Relaxed structures from a DFT study of these cases:
- W (Im-3m)
- pseudomorphic W on Al(111)

They can include metastable forms and reference structures, such as a clean host or a free molecule. Learned potentials proposed many of the starting structures, and made any amorphous part.

Whole layers (Al8W), relaxed in r2SCAN+rVV10 with the first 2 atoms held:
9
Lattice="2.821 0 0 1.4105 2.4431 0 0 0 38.1" pbc="T T F"
Al 1.41 0.814 2
Al 2.821 1.629 4.303
Al 0 0 6.609
Al 1.411 0.815 8.92
Al 2.821 1.629 11.228
Al 0 0 13.547
Al 1.411 0.815 15.845
Al 2.821 1.629 18.15
W 0 0 20.321

Whole layers (Al8W), relaxed in r2SCAN+rVV10 with the first 2 atoms held:
9
Lattice="2.821 0 0 1.4105 2.4431 0 0 0 38.1" pbc="T T F"
Al 1.41 0.814 2
Al 2.821 1.629 4.303
Al 0 0 6.604
Al 1.41 0.815 8.915
Al 2.821 1.629 11.217
Al 2.821 0.001 13.531
Al 1.411 0.815 15.835
Al 2.821 1.629 18.153
W 1.411 0.815 20.317

Whole layers (Al8W), relaxed in PBEsol with the first 2 atoms held:
9
Lattice="2.8386 0 0 1.4193 2.4583 0 0 0 38.337" pbc="T T F"
Al 1.419 0.819 2.012
Al 2.839 1.639 4.33
Al 0 0 6.644
Al 1.419 0.819 8.964
Al 2.838 1.639 11.284
Al 0 0 13.614
Al 1.419 0.819 15.915
Al 2.838 1.639 18.223
W 0 0 20.377

Whole layers (Al8W), relaxed in rev-vdW-DF2 with the first 2 atoms held:
9
Lattice="2.8594 0 0 1.4297 2.4763 0 0 0 38.6185" pbc="T T F"
Al 1.43 0.826 2.027
Al 2.859 1.651 4.362
Al 0 0 6.691
Al 1.43 0.825 9.026
Al 2.859 1.651 11.365
Al 1.43 2.476 13.713
Al 1.43 0.825 16.027
Al 2.859 1.65 18.34
W 1.43 2.476 20.5

Whole layers (Al8W), relaxed in RPBE with the first 2 atoms held:
9
Lattice="2.8748 0 0 1.4374 2.4897 0 0 0 38.8269" pbc="T T F"
Al 1.437 0.83 2.038
Al 2.875 1.66 4.385
Al 0 0 6.727
Al 1.437 0.83 9.077
Al 2.875 1.66 11.427
Al 0 0 13.788
Al 1.437 0.83 16.116
Al 2.875 1.66 18.451
W 0 0 20.631

Whole layers (Al8W2), relaxed in r2SCAN+rVV10 with the first 2 atoms held:
10
Lattice="2.821 0 0 1.4105 2.4431 0 0 0 38.1" pbc="T T F"
Al 1.41 0.814 2
Al 2.821 1.629 4.303
Al 1.411 2.442 6.606
Al 1.41 0.812 8.919
Al 2.821 1.626 11.223
Al 1.411 2.439 13.539
Al 1.411 0.81 15.83
Al 2.821 1.624 18.153
W 1.41 2.438 20.372
W 1.41 0.81 22.75

Whole layers (Al8W2), relaxed in r2SCAN+rVV10 with the first 2 atoms held:
10
Lattice="2.821 0 0 1.4105 2.4431 0 0 0 38.1" pbc="T T F"
Al 1.41 0.814 2
Al 2.821 1.629 4.303
Al 2.821 0.003 6.604
Al 1.41 0.821 8.915
Al 2.821 1.636 11.216
Al 0 0 13.531
Al 1.411 0.814 15.819
Al 2.821 1.612 18.134
W 1.41 2.408 20.378
W 2.821 1.082 22.675

Whole layers (Al8W2), relaxed in r2SCAN+rVV10 with the first 2 atoms held:
10
Lattice="2.821 0 0 1.4105 2.4431 0 0 0 38.1" pbc="T T F"
Al 1.41 0.814 2
Al 2.821 1.629 4.303
Al 2.819 0.001 6.603
Al 1.41 0.816 8.914
Al 2.822 1.63 11.215
Al 1.416 2.441 13.53
Al 1.416 0.814 15.816
Al 2.837 1.617 18.13
W 1.425 2.418 20.373
W 0.595 1.004 22.617

Whole layers (Al8W2), relaxed in PBEsol with the first 2 atoms held:
10
Lattice="2.8386 0 0 1.4193 2.4583 0 0 0 38.337" pbc="T T F"
Al 1.419 0.819 2.012
Al 2.839 1.639 4.33
Al 2.834 0.003 6.639
Al 1.415 0.823 8.962
Al 2.835 1.641 11.276
Al 1.42 2.457 13.602
Al 1.421 0.822 15.895
Al 2.848 1.63 18.218
W 1.434 2.436 20.448
W 0.614 1.037 22.657

Whole layers (Al8W2), relaxed in rev-vdW-DF2 with the first 2 atoms held:
10
Lattice="2.8594 0 0 1.4297 2.4763 0 0 0 38.6185" pbc="T T F"
Al 1.43 0.826 2.027
Al 2.859 1.651 4.362
Al 2.854 0.005 6.684
Al 1.423 0.834 9.022
Al 2.853 1.661 11.353
Al 2.857 0.008 13.695
Al 1.425 0.84 15.999
Al 2.861 1.654 18.328
W 1.442 2.466 20.567
W 0.607 1.049 22.784

Whole layers (Al8W2), relaxed in RPBE with the first 2 atoms held:
10
Lattice="2.8748 0 0 1.4374 2.4897 0 0 0 38.8269" pbc="T T F"
Al 1.437 0.83 2.038
Al 2.875 1.66 4.385
Al 2.872 0.002 6.722
Al 1.436 0.832 9.074
Al 2.875 1.661 11.418
Al 1.443 2.487 13.773
Al 1.443 0.83 16.093
Al 2.889 1.647 18.443
W 1.46 2.463 20.705
W 0.625 1.036 22.94

Whole layers (Al8W3), relaxed in r2SCAN+rVV10 with the first 2 atoms held:
11
Lattice="2.821 0 0 1.4105 2.4431 0 0 0 38.1" pbc="T T F"
Al 1.41 0.814 2
Al 2.821 1.629 4.303
Al 2.821 0.001 6.606
Al 1.41 0.818 8.92
Al 2.821 1.634 11.223
Al 2.821 0.004 13.541
Al 1.411 0.824 15.833
Al 2.821 1.628 18.156
W 1.41 2.421 20.393
W 2.821 1.251 22.751
W 1.41 1.28 24.991

Whole layers (Al8W3), relaxed in r2SCAN+rVV10 with the first 2 atoms held:
11
Lattice="2.821 0 0 1.4105 2.4431 0 0 0 38.1" pbc="T T F"
Al 1.41 0.814 2
Al 2.821 1.629 4.303
Al 2.821 0.01 6.606
Al 1.41 0.827 8.922
Al 2.821 1.649 11.224
Al 2.821 0.014 13.543
Al 1.41 0.84 15.835
Al 2.821 1.647 18.156
W 2.821 0.003 20.389
W 2.821 1.26 22.734
W 1.411 0.005 25.029

Whole layers (Al8W3), relaxed in r2SCAN+rVV10 with the first 2 atoms held:
11
Lattice="2.821 0 0 1.4105 2.4431 0 0 0 38.1" pbc="T T F"
Al 1.41 0.814 2
Al 2.821 1.629 4.303
Al 2.816 0.001 6.605
Al 1.405 0.812 8.92
Al 2.812 1.626 11.22
Al 1.405 2.432 13.538
Al 1.405 0.805 15.827
Al 2.833 1.607 18.147
W 4.215 2.428 20.379
W 3.44 1.117 22.69
W 4.071 2.216 24.925

Whole layers (Al8W3), relaxed in PBEsol with the first 2 atoms held:
11
Lattice="2.8386 0 0 1.4193 2.4583 0 0 0 38.337" pbc="T T F"
Al 1.419 0.819 2.012
Al 2.839 1.639 4.33
Al 2.833 0.003 6.639
Al 1.415 0.821 8.963
Al 2.831 1.641 11.276
Al 1.418 2.455 13.602
Al 1.419 0.818 15.896
Al 2.856 1.627 18.222
W 4.253 2.453 20.437
W 3.497 1.173 22.707
W 4.163 2.337 24.898

Whole layers (Al8W3), relaxed in rev-vdW-DF2 with the first 2 atoms held:
11
Lattice="2.8594 0 0 1.4297 2.4763 0 0 0 38.6185" pbc="T T F"
Al 1.43 0.826 2.027
Al 2.859 1.651 4.362
Al 2.852 0.005 6.683
Al 1.424 0.829 9.023
Al 2.849 1.657 11.351
Al 2.857 0.001 13.693
Al 1.428 0.829 15.996
Al 2.88 1.642 18.329
W 4.287 2.476 20.55
W 3.532 1.2 22.824
W 4.212 2.388 25.016

Whole layers (Al8W3), relaxed in RPBE with the first 2 atoms held:
11
Lattice="2.8748 0 0 1.4374 2.4897 0 0 0 38.8269" pbc="T T F"
Al 1.437 0.83 2.038
Al 2.875 1.66 4.385
Al 2.869 0.004 6.722
Al 1.433 0.832 9.075
Al 2.866 1.664 11.416
Al 4.31 2.489 13.772
Al 1.435 0.832 16.093
Al 2.894 1.65 18.445
W 4.31 2.487 20.69
W 3.543 1.186 22.995
W 4.213 2.356 25.211

Whole layers (Al8W), relaxed in r2SCAN+rVV10 with the first 2 atoms held:
9
Lattice="2.821 0 0 1.4105 2.4431 0 0 0 38.1" pbc="T T F"
Al 1.41 0.814 2
Al 2.821 1.629 4.303
Al 1.411 2.443 6.582
Al 1.411 0.814 8.875
Al 2.821 1.628 11.177
Al 1.411 2.442 13.46
Al 1.41 0.812 15.75
W 2.821 1.626 17.95
Al 1.41 2.441 20.215

Whole layers (Al8W), relaxed in r2SCAN+rVV10 with the first 2 atoms held:
9
Lattice="2.821 0 0 1.4105 2.4431 0 0 0 38.1" pbc="T T F"
Al 1.41 0.814 2
Al 2.821 1.629 4.303
Al 1.411 2.442 6.584
Al 1.41 0.813 8.875
Al 2.821 1.626 11.18
Al 1.411 2.438 13.46
Al 1.411 0.807 15.752
W 2.821 1.62 17.95
Al 1.41 0.807 20.215

Whole layers (Al8W), relaxed in PBEsol with the first 2 atoms held:
9
Lattice="2.8386 0 0 1.4193 2.4583 0 0 0 38.337" pbc="T T F"
Al 1.419 0.819 2.012
Al 2.839 1.639 4.33
Al 1.419 2.456 6.616
Al 1.419 0.815 8.918
Al 2.838 1.632 11.234
Al 1.419 2.449 13.521
Al 1.419 0.808 15.818
W 2.838 1.626 17.997
Al 1.419 2.446 20.245

Whole layers (Al8W), relaxed in rev-vdW-DF2 with the first 2 atoms held:
9
Lattice="2.8594 0 0 1.4297 2.4763 0 0 0 38.6185" pbc="T T F"
Al 1.43 0.826 2.027
Al 2.859 1.651 4.362
Al 2.859 0.005 6.658
Al 1.43 0.834 8.973
Al 2.859 1.664 11.306
Al 2.859 0.017 13.601
Al 1.43 0.848 15.903
W 2.859 1.675 18.086
Al 2.859 0.025 20.347

Whole layers (Al8W), relaxed in RPBE with the first 2 atoms held:
9
Lattice="2.8748 0 0 1.4374 2.4897 0 0 0 38.8269" pbc="T T F"
Al 1.437 0.83 2.038
Al 2.875 1.66 4.385
Al 1.437 2.487 6.697
Al 1.437 0.824 9.026
Al 2.875 1.651 11.371
Al 1.437 2.478 13.684
Al 1.437 0.815 16.002
W 2.875 1.644 18.21
Al 1.437 2.474 20.494
